Relaxed structures: Fm-3m YH2(111) on Pnma SnS(100)

12 cells of YH2(111) on 8 of SnS(100), with [3-2-1] along [012]; the film is strained by +1.7% and −1.5% in the plane and +0.1% along its normal. The learned potential PET-MAD placed the film on the substrate, for up to three pairs of terminations. DFT then relaxed up to 6 Å on each side of the interface, with the rest of the substrate held and the rest of the film rigid, and the same atoms of each slab alone.

The interface (96 H, 64 S, 64 Sn and 48 Y atoms), relaxed in r2SCAN+rVV10:
272
Lattice="3.9622 8.8518 0 -11.8867 8.8518 0 0 0 46.08" pbc="T T F"
Sn -4.958 3.968 6.775
Sn -0.995 3.968 6.775
Sn -8.92 8.394 6.775
Sn -4.958 8.394 6.775
Sn -0.995 8.394 6.775
Sn 2.967 8.394 6.775
Sn -8.92 12.82 6.775
Sn -4.958 12.82 6.775
S -2.977 2.235 7.139
S 0.986 2.235 7.139
S -6.939 6.661 7.139
S -2.977 6.661 7.139
S 0.986 6.661 7.139
S -6.939 11.087 7.139
S -2.977 11.087 7.139
S -6.939 15.512 7.139
S -4.96 4.435 9.34
S -0.998 4.435 9.34
S -8.922 8.861 9.34
S -4.96 8.861 9.34
S -0.997 8.861 9.34
S 2.965 8.861 9.34
S -8.922 13.287 9.34
S -4.96 13.286 9.34
Sn -6.944 6.165 9.688
Sn -2.982 6.165 9.688
Sn 0.98 6.165 9.688
Sn -10.906 10.591 9.688
Sn -6.944 10.591 9.688
Sn -2.982 10.591 9.688
Sn 0.98 10.591 9.688
Sn -6.944 15.017 9.688
Sn -0.991 2.769 12.386
Sn -8.915 7.195 12.386
Sn -4.953 7.195 12.386
Sn -0.991 7.195 12.386
Sn 2.972 7.195 12.386
Sn -8.915 11.621 12.386
Sn -4.953 11.621 12.386
Sn -0.991 11.621 12.386
S -2.972 4.495 12.732
S 0.991 4.495 12.732
S -10.896 8.921 12.732
S -6.934 8.921 12.732
S -2.972 8.921 12.732
S 0.991 8.921 12.732
S -6.934 13.347 12.732
S -2.972 13.347 12.732
S -0.991 2.282 14.976
S -8.915 6.708 14.976
S -4.953 6.708 14.976
S -0.991 6.708 14.976
S 2.972 6.708 14.976
S -8.915 11.134 14.976
S -4.953 11.134 14.976
S -0.991 11.134 14.976
Sn -2.972 4.982 15.323
Sn 0.991 4.982 15.323
Sn -10.896 9.408 15.323
Sn -6.934 9.408 15.323
Sn -2.972 9.408 15.323
Sn 0.991 9.408 15.323
Sn -6.934 13.834 15.323
Sn -2.972 13.834 15.323
Sn -4.953 3.869 17.968
Sn -0.991 3.869 17.968
Sn -8.915 8.295 17.968
Sn -4.953 8.295 17.968
Sn -0.991 8.295 17.968
Sn 2.972 8.295 17.968
Sn -8.915 12.721 17.968
Sn -4.953 12.721 17.968
S -6.934 6.569 18.314
S -2.972 6.569 18.314
S 0.991 6.569 18.314
S -10.896 10.995 18.314
S -6.934 10.995 18.314
S -2.972 10.995 18.314
S 0.991 10.995 18.314
S -6.934 15.421 18.314
S -4.953 4.356 20.558
S -0.991 4.356 20.558
S -8.915 8.782 20.558
S -4.953 8.782 20.558
S -0.991 8.782 20.558
S 2.972 8.782 20.558
S -8.915 13.208 20.558
S -4.953 13.208 20.558
Sn -6.934 6.082 20.904
Sn -2.972 6.082 20.904
Sn 0.991 6.082 20.904
Sn -10.896 10.508 20.904
Sn -6.934 10.508 20.904
Sn -2.972 10.508 20.904
Sn 0.991 10.508 20.904
Sn -6.934 14.934 20.904
Sn 3.004 7.2 23.4
Sn -8.947 7.12 23.535
Sn -8.916 11.537 23.48
Sn -0.957 2.792 23.635
Sn -4.967 7.169 23.566
Sn -0.936 7.206 23.606
Sn -4.971 11.565 23.587
Sn -0.976 11.568 23.632
S 1.043 4.496 23.84
S -6.972 8.873 23.754
S 1.039 8.966 23.811
S -10.861 8.887 23.866
S -6.936 13.289 23.882
S -2.981 13.273 23.9
S -2.983 4.548 23.979
S -2.975 8.91 23.962
S 2.951 6.763 25.948
S -8.945 11.001 26.064
S -0.913 2.449 26.248
S -5.069 6.772 26.255
S -0.783 6.807 26.274
Sn -7.003 9.16 26.35
S -5.059 10.997 26.316
S -0.916 11.066 26.255
S -4.953 15.265 26.338
Sn 1.086 4.9 26.399
Sn 1.046 9.149 26.386
Sn -7.083 13.781 26.442
Sn -2.991 5.037 26.466
Sn -10.979 9.444 26.498
Sn -2.989 9.383 26.512
Sn -2.931 13.628 26.5
H -0.461 4.963 28.812
H -6.66 5.739 28.803
H -3.298 7.123 28.808
H -0.112 8.663 28.829
H -2.991 10.826 28.765
H -5.989 13.107 28.848
H -9.001 15.285 28.832
H -0.749 1.249 28.88
H -3.663 3.473 28.868
H -9.64 7.972 28.857
H -6.323 9.439 28.867
H -9.323 11.645 28.861
Y 0.457 3.025 29.397
Y -5.421 7.446 29.386
Y -5.097 11.164 29.393
Y -1.824 12.586 29.421
Y -4.817 14.875 29.405
Y 0.779 6.702 29.46
Y -8.464 9.703 29.472
Y 1.128 10.365 29.504
Y -8.107 13.356 29.503
Y -7.769 17.036 29.457
Y -2.51 5.195 29.588
Y -2.177 8.881 29.554
H -7.531 7.739 30.113
H -4.273 9.195 30.144
H -7.203 11.408 30.142
H -3.909 12.903 30.119
H -1.617 3.248 30.185
H 1.653 4.758 30.166
H -4.619 5.494 30.154
H -1.286 6.949 30.208
H 1.996 8.421 30.169
H -10.552 9.941 30.168
H -0.968 10.654 30.174
H -6.895 15.095 30.155
H 0.473 3.026 31.624
H -5.474 7.471 31.616
H -5.138 11.152 31.629
H -1.834 12.638 31.636
H -4.804 14.846 31.629
H -2.496 5.237 31.748
H 0.803 6.71 31.651
H -2.166 8.939 31.719
H -8.434 9.682 31.651
H 1.138 10.399 31.679
H -8.107 13.367 31.683
H -7.78 17.052 31.661
Y -1.613 3.283 32.438
Y 1.673 4.764 32.416
Y -4.603 5.526 32.419
Y -1.289 6.988 32.443
Y -7.563 7.726 32.397
Y 2.007 8.45 32.425
Y -4.269 9.205 32.412
Y -10.539 9.939 32.419
Y -0.965 10.689 32.425
Y -7.227 11.417 32.418
Y -3.935 12.893 32.391
Y -6.898 15.105 32.421
H -0.745 1.337 33.171
H -3.721 3.572 33.177
H -0.414 5.033 33.175
H -6.699 5.783 33.16
H 2.883 6.504 33.172
H -3.396 7.259 33.182
H -9.655 7.992 33.171
H -0.084 8.731 33.181
H -6.362 9.467 33.161
H -3.065 10.95 33.171
H -9.329 11.675 33.17
H -6.023 13.157 33.169
H -1.628 3.314 34.658
H 1.674 4.789 34.658
H -4.6 5.527 34.658
H -1.298 7.003 34.658
H -7.571 7.74 34.658
H 2.004 8.478 34.658
H -4.269 9.215 34.658
H -10.543 9.953 34.658
H -0.967 10.691 34.658
H -7.241 11.428 34.658
H -3.939 12.904 34.658
H -6.911 15.117 34.658
Y -0.754 1.364 35.401
Y -3.725 3.577 35.401
Y -0.424 5.052 35.401
Y -6.697 5.79 35.401
Y 2.878 6.527 35.401
Y -3.395 7.265 35.401
Y -9.669 8.002 35.401
Y -0.093 8.74 35.401
Y -6.367 9.478 35.401
Y -3.065 10.953 35.401
Y -9.338 11.691 35.401
Y -6.037 13.166 35.401
H 0.451 3.1 36.171
H -2.521 5.313 36.171
H 0.781 6.788 36.171
H -5.493 7.526 36.171
H -2.191 9.001 36.171
H -8.464 9.739 36.171
H 1.111 10.477 36.171
H -5.163 11.214 36.171
H -1.861 12.69 36.171
H -8.134 13.427 36.171
H -4.833 14.902 36.171
H -7.804 17.116 36.171
H -0.755 1.374 37.69
H -3.727 3.587 37.69
H -0.425 5.062 37.69
H -6.699 5.8 37.69
H 2.877 6.537 37.69
H -3.397 7.275 37.69
H -9.67 8.013 37.69
H -0.095 8.75 37.69
H -6.368 9.488 37.69
H -3.067 10.963 37.69
H -9.34 11.701 37.69
H -6.038 13.176 37.69
Y 0.445 3.111 38.366
Y -2.526 5.324 38.366
Y 0.776 6.799 38.366
Y -5.498 7.537 38.366
Y -2.196 9.012 38.366
Y -8.47 9.75 38.366
Y 1.106 10.488 38.366
Y -5.168 11.225 38.366
Y -1.866 12.701 38.366
Y -8.139 13.438 38.366
Y -4.838 14.913 38.366
Y -7.809 17.127 38.366
H -1.647 3.36 39.294
H 1.655 4.836 39.294
H -4.619 5.573 39.294
H -1.317 7.049 39.294
H -7.59 7.786 39.294
H 1.985 8.524 39.294
H -4.288 9.261 39.294
H -10.562 9.999 39.294
H -0.987 10.737 39.294
H -7.26 11.475 39.294
H -3.958 12.95 39.294
H -6.93 15.163 39.294

The strained slab of Fm-3m YH2(111) alone (96 H and 48 Y atoms), relaxed in r2SCAN+rVV10:
144
Lattice="3.9622 8.8518 0 -11.8867 8.8518 0 0 0 24" pbc="T T F"
H -0.717 1.288 6.659
H -3.689 3.501 6.659
H -0.387 4.976 6.659
H -6.661 5.713 6.659
H -3.359 7.189 6.659
H -9.632 7.926 6.659
H -0.057 8.664 6.659
H -6.33 9.402 6.659
H -3.029 10.877 6.659
H -9.302 11.615 6.659
H -6 13.09 6.659
H -8.972 15.303 6.659
Y 0.49 3.018 7.604
Y -2.482 5.231 7.604
Y 0.82 6.706 7.604
Y -5.454 7.444 7.604
Y -2.152 8.919 7.604
Y -8.425 9.657 7.604
Y 1.15 10.394 7.604
Y -5.123 11.132 7.604
Y -1.821 12.607 7.604
Y -8.095 13.345 7.604
Y -4.793 14.82 7.604
Y -7.765 17.033 7.604
H -1.611 3.286 8.216
H 1.691 4.761 8.216
H -4.582 5.499 8.216
H -1.28 6.974 8.216
H -7.554 7.712 8.216
H 2.021 8.45 8.216
H -4.252 9.187 8.216
H -10.526 9.925 8.216
H -0.95 10.663 8.216
H -7.224 11.4 8.216
H -3.922 12.876 8.216
H -6.894 15.089 8.216
H 0.482 3.039 9.764
H -2.49 5.252 9.764
H 0.812 6.727 9.764
H -5.461 7.465 9.764
H -2.16 8.94 9.764
H -8.433 9.678 9.764
H 1.142 10.415 9.764
H -5.131 11.153 9.764
H -1.829 12.628 9.764
H -8.103 13.366 9.764
H -4.801 14.841 9.764
H -7.773 17.054 9.764
Y -1.617 3.305 10.495
Y 1.685 4.78 10.495
Y -4.589 5.518 10.495
Y -1.287 6.993 10.495
Y -7.56 7.731 10.495
Y 2.015 8.468 10.495
Y -4.259 9.206 10.495
Y -10.532 9.944 10.495
Y -0.957 10.681 10.495
Y -7.23 11.419 10.495
Y -3.928 12.894 10.495
Y -6.9 15.107 10.495
H -0.741 1.354 11.268
H -3.713 3.567 11.268
H -0.411 5.042 11.268
H -6.684 5.78 11.268
H 2.891 6.518 11.268
H -3.383 7.255 11.268
H -9.656 7.993 11.268
H -0.081 8.73 11.268
H -6.354 9.468 11.268
H -3.052 10.944 11.268
H -9.326 11.681 11.268
H -6.024 13.156 11.268
H -1.626 3.314 12.746
H 1.676 4.789 12.746
H -4.598 5.527 12.746
H -1.296 7.002 12.746
H -7.569 7.74 12.746
H 2.006 8.477 12.746
H -4.267 9.215 12.746
H -10.541 9.953 12.746
H -0.965 10.69 12.746
H -7.239 11.428 12.746
H -3.937 12.903 12.746
H -6.909 15.116 12.746
Y -0.751 1.363 13.489
Y -3.723 3.576 13.489
Y -0.421 5.052 13.489
Y -6.695 5.789 13.489
Y 2.881 6.527 13.489
Y -3.393 7.265 13.489
Y -9.666 8.002 13.489
Y -0.091 8.74 13.489
Y -6.365 9.477 13.489
Y -3.063 10.953 13.489
Y -9.336 11.691 13.489
Y -6.035 13.166 13.489
H 0.453 3.1 14.258
H -2.519 5.313 14.258
H 0.783 6.788 14.258
H -5.491 7.526 14.258
H -2.189 9.001 14.258
H -8.462 9.739 14.258
H 1.113 10.476 14.258
H -5.161 11.214 14.258
H -1.859 12.689 14.258
H -8.132 13.427 14.258
H -4.83 14.902 14.258
H -7.802 17.115 14.258
H -0.753 1.374 15.778
H -3.725 3.587 15.778
H -0.423 5.062 15.778
H -6.697 5.8 15.778
H 2.879 6.537 15.778
H -3.395 7.275 15.778
H -9.668 8.012 15.778
H -0.093 8.75 15.778
H -6.366 9.488 15.778
H -3.064 10.963 15.778
H -9.338 11.701 15.778
H -6.036 13.176 15.778
Y 0.447 3.111 16.454
Y -2.524 5.324 16.454
Y 0.778 6.799 16.454
Y -5.496 7.537 16.454
Y -2.194 9.012 16.454
Y -8.467 9.75 16.454
Y 1.108 10.487 16.454
Y -5.166 11.225 16.454
Y -1.864 12.7 16.454
Y -8.137 13.438 16.454
Y -4.835 14.913 16.454
Y -7.807 17.126 16.454
H -1.645 3.36 17.381
H 1.657 4.835 17.381
H -4.617 5.573 17.381
H -1.315 7.048 17.381
H -7.588 7.786 17.381
H 1.987 8.524 17.381
H -4.286 9.261 17.381
H -10.56 9.999 17.381
H -0.985 10.736 17.381
H -7.258 11.474 17.381
H -3.956 12.949 17.381
H -6.928 15.162 17.381
